Relaxed structures: P21/c Co2Al9(001) on I4/mmm PbF4(001)

1 cell of Co2Al9(001) on 2 of PbF4(001), with [010] along [110]; the film is strained by −1.2% and −2.6% in the plane and +1.3% along its normal. The learned potential PET-MAD placed the film on the substrate, for up to three pairs of terminations. DFT then relaxed up to 6 Å on each side of the interface, with the rest of the substrate held and the rest of the film rigid, and the same atoms of each slab alone.

The interface (27 Al, 6 Co, 40 F and 10 Pb atoms), relaxed in r2SCAN+rVV10:
83
Lattice="4.2807 4.2807 0 -4.2807 4.2807 0 0 0 46.08" pbc="T T F"
F -0.01 4.284 7.1
F 4.27 4.284 7.1
F -0.007 2.141 9.014
F -2.145 4.276 9.014
F 2.136 4.276 9.014
F -0.007 6.421 9.014
Pb -0.004 4.282 9.056
Pb 4.277 4.282 9.056
F 0.001 0.005 11.026
F 0.001 4.285 11.026
F -2.139 2.143 11.077
F 2.142 2.143 11.077
Pb -2.14 2.14 13.05
F 0 2.14 13.05
Pb 2.14 2.14 13.05
F -2.14 4.281 13.05
F 2.14 4.281 13.05
F 0 6.421 13.05
F 0 0 14.914
F 0 4.281 14.914
F -2.14 2.14 15.031
F 2.14 2.14 15.031
Pb 0 0 16.896
F 0 2.14 16.896
F -2.14 4.281 16.896
Pb 0 4.281 16.896
F 2.14 4.281 16.896
F 0 6.421 16.896
F -2.14 2.14 18.76
F 2.14 2.14 18.76
F 0 0 18.877
F 0 4.281 18.877
Pb -2.14 2.14 20.741
F 0 2.14 20.741
Pb 2.14 2.14 20.741
F -2.14 4.281 20.741
F 2.14 4.281 20.741
F 0 6.421 20.741
F 2.099 2.143 23.05
F 0.035 4.332 23.086
F 2.176 6.348 23.05
F -0.046 8.397 23.403
Pb -2.014 4.209 24.101
Pb 2.096 4.242 24.138
F -0.158 2.351 25.222
F -0.299 4.867 26.115
F -2.688 3.026 26.713
F 3.97 4.559 26.744
Al 0.255 2.001 26.814
F 1.988 1.99 26.782
F 1.704 4.819 27.493
Al -0.042 4.666 27.786
Al -2.318 3.306 28.342
Al 3.225 4.585 28.413
Co -1.865 6.003 28.805
Co -0.242 2.523 29.026
Al -0.072 6.886 30.064
Al 1.577 3.423 30.308
Al -0.85 4.352 30.308
Al -3.456 5.099 30.322
Al -1.714 1.777 30.756
Co -1.678 6.019 31.718
Al 3.377 3.903 32.359
Al 0.522 5.312 32.352
Al 0.47 2.522 32.614
Al -2.367 3.915 32.617
Co -1.669 1.736 33.242
Al -1.674 5.965 34.292
Al 0.052 0.704 34.637
Al 1.712 4.216 34.591
Al 0.887 6.732 34.646
Al -0.839 3.265 35.041
Co -0.844 7.494 35.995
Al 1.29 2.409 36.672
Al -0.147 5.309 36.683
Al 2.62 5.329 36.832
Al -3.001 3.974 36.863
Co -0.847 3.175 37.62
Al -0.848 7.44 38.422
Al 0.098 1.401 38.914
Al 0.955 4.101 38.876
Al -1.686 4.968 38.991
Al 1.674 6.6 39.027

The strained slab of P21/c Co2Al9(001) alone (27 Al and 6 Co atoms), relaxed in r2SCAN+rVV10:
33
Lattice="4.2807 4.2807 0 -4.2807 4.2807 0 0 0 25.6" pbc="T T F"
Co -0.261 6.82 7.094
Al 1.796 2.331 7.217
Al -0.091 4.598 7.247
Al -2.346 2.692 7.534
Al 3.774 4.735 7.483
Co -0.197 2.568 8.367
Al -0.14 6.849 9.415
Al 1.586 3.456 9.749
Al 0.842 0.888 9.845
Al -0.916 4.211 9.857
Al 2.591 5.943 10.139
Co -1.664 5.993 11.195
Al 0.543 5.322 11.746
Al 3.425 3.871 11.758
Al 0.492 2.534 12.045
Al -2.389 3.885 12.078
Co -1.64 1.703 12.655
Al -1.646 5.933 13.705
Al 1.741 4.183 14.004
Al 0.08 0.671 14.05
Al 0.915 6.699 14.059
Al -0.81 3.232 14.454
Co -0.816 7.462 15.408
Al 1.318 2.376 16.084
Al -0.119 5.276 16.096
Al 2.649 5.296 16.245
Al -2.973 3.941 16.276
Co -0.818 3.142 17.033
Al -0.819 7.407 17.835
Al 0.126 1.368 18.327
Al 0.983 4.068 18.289
Al -1.657 4.935 18.404
Al 1.702 6.567 18.44

The interface (27 Al, 6 Co, 40 F and 10 Pb atoms), relaxed in r2SCAN+rVV10:
83
Lattice="4.2807 4.2807 0 -4.2807 4.2807 0 0 0 46.08" pbc="T T F"
F -0.01 4.284 6.848
F 4.27 4.284 6.848
F -0.007 2.141 8.763
F -2.145 4.276 8.762
Pb -0.004 4.282 8.804
F 2.136 4.276 8.762
Pb 4.277 4.282 8.804
F -0.007 6.421 8.763
F 0.001 0.005 10.774
F -2.139 2.143 10.826
F 2.142 2.143 10.826
F 0.001 4.285 10.774
Pb -2.14 2.14 12.799
F 0 2.14 12.799
Pb 2.14 2.14 12.799
F -2.14 4.281 12.799
F 2.14 4.281 12.799
F 0 6.421 12.799
F 0 0 14.663
F 0 4.281 14.663
F -2.14 2.14 14.78
F 2.14 2.14 14.78
Pb 0 0 16.644
F 0 2.14 16.644
F -2.14 4.281 16.644
Pb 0 4.281 16.644
F 2.14 4.281 16.644
F 0 6.421 16.644
F -2.14 2.14 18.508
F 2.14 2.14 18.508
F 0 0 18.625
F 0 4.281 18.625
Pb -2.14 2.14 20.489
F 0 2.14 20.489
Pb 2.14 2.14 20.489
F -2.14 4.281 20.489
F 2.14 4.281 20.489
F 0 6.421 20.489
F -2.166 2.169 22.798
F 2.164 2.188 22.797
F 0.004 0.032 22.9
F -0.025 4.362 23.154
Pb -0.019 2.136 23.86
Pb -0.007 6.538 23.915
F 2.065 2.484 25.793
F -0.216 0.261 25.943
F -1.943 2.364 26.018
F 0.367 4.371 26.429
F -0.006 6.684 26.988
Al 1.54 3.244 27.208
F 0.159 2.152 27.456
Al -0.138 8.375 27.6
Al -1.637 2.176 27.684
Al 0.107 5.283 28.035
Al -2.169 4.452 28.779
Co 2.154 4.543 29.096
Al -1.43 6.669 29.987
Al 0.07 3.72 30.204
Al -0.051 0.751 30.293
Al 1.385 6.6 30.265
Co -2.13 4.489 31.091
Al 2.204 4.532 31.98
Al 1.39 1.989 32.322
Al -1.13 2.786 32.424
Al -0.382 5.439 32.354
Al -3.671 3.707 32.73
Co 0.67 3.699 33.77
Al 2.869 2.973 34.33
Al 1.51 5.834 34.328
Al -1.436 4.496 34.628
Al -0.012 1.585 34.667
Co -3.577 3.663 35.202
Al 0.683 3.629 36.233
Al -0.13 6.154 36.527
Al -1.813 2.627 36.61
Al 3.26 4.359 36.643
Al -2.718 5.217 36.94
Co 1.546 5.137 38.002
Al 1.773 2.992 38.833
Al -0.615 4.693 38.798
Al 1.102 7.175 39.02
Al -0.721 1.215 39.113
Co -2.797 5.091 39.252

The strained slab of P21/c Co2Al9(001) alone (27 Al and 6 Co atoms), relaxed in r2SCAN+rVV10:
33
Lattice="4.2807 4.2807 0 -4.2807 4.2807 0 0 0 25.6" pbc="T T F"
Al 1.243 2.728 7.11
Al 0.32 5.456 7.212
Al -0.365 7.913 7.188
Al -1.217 2.04 7.268
Al -2.177 4.505 7.736
Co 2.114 4.509 8.483
Al -0.012 3.695 9.314
Al -1.387 6.636 9.31
Al -0.035 0.949 9.472
Al 1.341 6.635 9.468
Co -2.139 4.5 10.165
Al 2.188 4.504 11.118
Al 1.405 1.943 11.546
Al -0.365 5.381 11.533
Al -1.113 2.779 11.569
Al -3.661 3.671 11.876
Co 0.682 3.673 12.948
Al 2.881 2.947 13.508
Al 1.522 5.808 13.506
Al 0 1.559 13.844
Al -1.424 4.47 13.806
Co -3.565 3.638 14.38
Al 0.695 3.603 15.411
Al -0.118 6.128 15.704
Al -1.801 2.601 15.788
Al 3.272 4.333 15.821
Al -2.706 5.191 16.118
Co 1.558 5.111 17.18
Al 1.785 2.967 18.011
Al -0.602 4.668 17.976
Al 1.115 7.15 18.197
Al -0.709 1.189 18.291
Co -2.785 5.065 18.43
